Relaxed structures: I-42d SiO2(001) on Ia-3 Pr2O3(100)

5 cells of SiO2(001) on 1 of Pr2O3(100), with [2-10] along [001]; the film is strained by +2.7% and +2.7% in the plane and −1.6% along its normal. The learned potential PET-MAD placed the film on the substrate, for up to three pairs of terminations. DFT then relaxed up to 6 Å on each side of the interface, with the rest of the substrate held and the rest of the film rigid, and the same atoms of each slab alone.

The interface (O196Pr64Si50), relaxed in r2SCAN+rVV10:
310
Lattice="11.216 0 0 0 11.216 0 0 0 56" pbc="T T F"
Pr 5.839 2.95 7.039
Pr 5.382 8.559 7.048
Pr 8.618 5.883 7.449
Pr 2.602 0.275 7.456
O 6.541 4.845 7.924
O 4.043 2.166 7.994
O 7.177 7.777 7.997
O 4.665 10.439 7.961
O 6.943 1.715 8.298
O 9.632 4.128 8.287
O 4.271 7.317 8.293
O 1.582 9.735 8.283
O 1.372 1.39 8.895
O 9.845 6.992 8.894
O 9.009 10.888 9.245
O 2.22 5.286 9.26
Pr 8.749 2.4 9.689
Pr 2.471 8.014 9.688
Pr 2.781 3.121 9.842
Pr 8.438 8.724 9.846
Pr 5.653 0.415 9.871
Pr 11.157 5.272 9.91
Pr 5.561 6.02 9.866
Pr 0.057 10.881 9.915
O 4.562 4.316 11.092
O 6.661 9.924 11.095
O 10.183 1.318 11.178
O 1.027 6.928 11.174
O 3.987 1.301 11.271
O 7.064 1.701 11.32
O 9.479 4.23 11.332
O 7.232 6.907 11.268
O 4.156 7.311 11.314
O 1.741 9.838 11.334
O 1.382 3.92 11.618
O 9.838 9.532 11.616
Pr 8.433 0.014 12.376
Pr 2.778 5.622 12.37
Pr 5.272 2.804 12.74
Pr 10.88 2.804 12.74
Pr 0.336 8.412 12.74
Pr 5.944 8.412 12.74
Pr 2.804 0 13.076
Pr 8.412 5.608 13.076
O 1.365 1.673 13.967
O 6.973 3.935 13.967
O 9.851 7.281 13.967
O 4.243 9.543 13.967
O 9.543 1.227 14.105
O 3.935 4.381 14.105
O 1.673 6.835 14.105
O 7.281 9.989 14.105
O 4.381 1.365 14.413
O 9.989 4.243 14.413
O 6.835 6.973 14.413
O 1.227 9.851 14.413
Pr 0 0.336 15.544
Pr 2.804 2.804 15.544
Pr 8.412 2.804 15.544
Pr 5.608 5.272 15.544
Pr 0 5.944 15.544
Pr 2.804 8.412 15.544
Pr 8.412 8.412 15.544
Pr 5.608 10.88 15.544
O 6.835 1.365 16.675
O 1.227 4.243 16.675
O 4.381 6.973 16.675
O 9.989 9.851 16.675
O 1.673 1.227 16.983
O 7.281 4.381 16.983
O 9.543 6.835 16.983
O 3.935 9.989 16.983
O 9.851 1.673 17.121
O 4.243 3.935 17.121
O 1.365 7.281 17.121
O 6.973 9.543 17.121
Pr 8.412 0 18.012
Pr 2.804 5.608 18.012
Pr 0.336 2.804 18.348
Pr 5.944 2.804 18.348
Pr 5.272 8.412 18.348
Pr 10.88 8.412 18.348
Pr 2.804 0 18.684
Pr 8.412 5.608 18.684
O 4.243 1.673 19.575
O 9.851 3.935 19.575
O 6.973 7.281 19.575
O 1.365 9.543 19.575
O 7.281 1.227 19.713
O 1.673 4.381 19.713
O 3.935 6.835 19.713
O 9.543 9.989 19.713
O 1.227 1.365 20.021
O 6.835 4.243 20.021
O 9.989 6.973 20.021
O 4.381 9.851 20.021
Pr 5.608 0.336 21.152
Pr 2.804 2.804 21.152
Pr 8.412 2.804 21.152
Pr 0 5.272 21.152
Pr 5.608 5.944 21.152
Pr 2.804 8.412 21.152
Pr 8.412 8.412 21.152
Pr 0 10.88 21.152
O 9.989 1.365 22.283
O 4.381 4.243 22.283
O 1.227 6.973 22.283
O 6.835 9.851 22.283
O 3.935 1.227 22.591
O 9.543 4.381 22.591
O 7.281 6.835 22.591
O 1.673 9.989 22.591
O 6.973 1.673 22.729
O 1.365 3.935 22.729
O 4.243 7.281 22.729
O 9.851 9.543 22.729
Pr 8.412 0 23.62
Pr 2.804 5.608 23.62
Pr 5.275 2.829 23.927
Pr 0.284 8.406 23.94
Pr 10.93 2.788 23.977
Pr 5.938 8.418 23.954
Pr 8.41 5.622 24.306
Pr 2.811 0.001 24.368
O 6.954 3.964 25.095
O 9.794 7.32 25.249
O 4.24 9.504 25.203
O 9.621 1.192 25.32
O 1.427 1.699 25.3
O 3.892 4.303 25.34
O 7.277 9.969 25.331
O 1.658 6.886 25.36
O 1.066 9.847 25.543
O 4.549 1.378 25.551
O 10.06 4.267 25.569
O 6.785 7.007 25.607
Pr 8.373 2.835 26.683
Pr 11.164 5.981 26.73
Pr 0.116 0.346 26.832
Pr 5.561 5.289 26.797
Pr 2.706 8.517 26.796
Pr 5.652 10.888 26.811
Pr 3.021 2.564 26.948
Pr 8.232 8.325 26.88
O 3.172 10.906 27.231
O 7.667 4.785 27.691
O 4.179 6.967 27.733
O 7.028 1.284 27.798
O 1.255 4.361 27.945
O 9.898 1.818 28.192
O 10.028 9.975 28.243
O 4.21 4.028 28.318
O 9.639 6.95 28.256
O 7.027 9.718 28.317
O 1.499 1.454 28.497
O 1.286 7.459 28.456
Pr 2.841 5.655 29.05
Pr 8.383 0.138 29.149
Pr 0.209 2.92 29.394
Pr 10.678 8.238 29.583
O 9.637 1.977 30.913
O 8.462 8.793 30.974
O 1.651 5.004 31.119
Si 1.065 6.096 32.138
Si 7.834 8.34 32.313
Si 9.765 1.695 32.427
O 7.499 6.744 32.621
O 3.441 9.069 32.626
O 9.657 0.081 32.699
O 6.297 8.998 32.71
O 5.61 2.051 32.769
O 11.062 2.371 33.181
O 8.422 2.257 33.269
O 0.196 5.12 33.253
O 2.506 6.506 33.303
Si 4.891 9.34 33.317
Si 6.945 2.723 33.451
O 6.808 4.291 33.594
O 8.822 8.832 33.565
Si 2.707 8.01 33.673
Si 7.371 5.806 33.902
Si 9.426 10.278 33.91
O 4.923 10.857 33.92
Si 5.014 1.227 34.05
Si 0.339 3.711 33.972
O 1.863 3.512 34.538
O 8.798 5.74 34.632
O 4.383 8.201 34.565
O 10.847 10.292 34.683
O 1.744 8.703 34.764
O 6.462 1.684 34.908
O 3.805 1.829 34.859
O 6.234 6.337 34.941
O 8.259 10.889 34.887
O 10.581 3.793 35.292
Si 2.797 2.857 35.644
Si 0.673 9.55 35.64
Si 5.218 7.281 35.703
Si 7.415 0.608 35.815
Si 9.631 4.986 35.781
O 3.73 3.888 36.498
O 1.539 10.584 36.543
O 10.49 6.045 36.64
O 4.157 6.488 36.613
O 6.06 8.353 36.553
O 10.947 8.656 36.598
O 8.369 1.541 36.666
O 1.895 1.999 36.667
O 8.486 4.255 36.683
O 6.326 11 36.663
Si 1.706 0.649 37.52
Si 8.436 2.892 37.52
Si 3.949 5.135 37.52
Si 10.679 7.378 37.52
Si 6.192 9.621 37.52
O 3.041 0.512 38.416
O 0.371 0.781 38.418
O 9.771 2.755 38.416
O 7.101 3.025 38.418
O 5.284 4.998 38.416
O 2.614 5.268 38.418
O 0.798 7.241 38.416
O 9.344 7.511 38.418
O 7.528 9.485 38.416
O 4.857 9.754 38.418
Si 10.679 1.77 39.316
Si 6.193 4.013 39.316
Si 1.707 6.256 39.316
Si 8.436 8.499 39.316
Si 3.95 10.743 39.316
O 4.937 0.437 40.212
O 9.694 0.863 40.217
O 0.451 2.68 40.212
O 5.207 3.106 40.217
O 7.18 4.923 40.212
O 0.721 5.349 40.217
O 2.694 7.166 40.212
O 7.45 7.593 40.217
O 9.423 9.409 40.212
O 2.964 9.836 40.217
Si 5.071 1.77 41.112
Si 0.584 4.013 41.112
Si 7.314 6.257 41.112
Si 2.828 8.5 41.112
Si 9.557 10.743 41.112
O 6.406 1.633 42.009
O 3.736 1.903 42.01
O 1.92 3.877 42.009
O 10.465 4.146 42.01
O 8.649 6.12 42.009
O 5.979 6.389 42.01
O 4.163 8.363 42.009
O 1.493 8.633 42.01
O 10.892 10.606 42.009
O 8.222 10.876 42.01
Si 7.315 0.648 42.908
Si 2.828 2.892 42.908
Si 9.558 5.135 42.908
Si 5.071 7.378 42.908
Si 0.585 9.621 42.908
O 8.271 1.596 43.798
O 3.785 3.839 43.798
O 10.515 6.082 43.798
O 6.028 8.326 43.798
O 1.542 10.569 43.798
O 1.904 1.991 43.866
O 8.634 4.234 43.866
O 4.147 6.477 43.866
O 10.877 8.72 43.866
O 6.391 10.963 43.866
Si 1.533 0.678 44.718
Si 8.262 2.921 44.718
Si 3.776 5.164 44.718
Si 10.506 7.408 44.718
Si 6.019 9.651 44.718
O 0.07 0.948 45.336
O 6.799 3.191 45.336
O 2.313 5.434 45.336
O 9.042 7.677 45.336
O 4.556 9.921 45.336
O 2.611 0.433 45.896
O 9.341 2.677 45.896
O 4.855 4.92 45.896
O 0.368 7.163 45.896
O 7.098 9.406 45.896
Si 10.367 1.593 46.499
Si 5.88 3.836 46.499
Si 1.394 6.08 46.499
Si 8.123 8.323 46.499
Si 3.637 10.566 46.499
O 9.566 0.354 47.174
O 5.08 2.597 47.174
O 0.593 4.84 47.174
O 7.323 7.084 47.174
O 2.837 9.327 47.174
O 4.562 0.088 47.597
O 0.076 2.331 47.597
O 6.805 4.575 47.597
O 2.319 6.818 47.597
O 9.049 9.061 47.597
Si 5.562 1.277 47.965
Si 1.076 3.521 47.965
Si 7.805 5.764 47.965
Si 3.319 8.007 47.965
Si 10.049 10.25 47.965
O 6.824 1.147 48.787
O 2.338 3.391 48.787
O 9.067 5.634 48.787
O 4.581 7.877 48.787
O 0.094 10.12 48.787
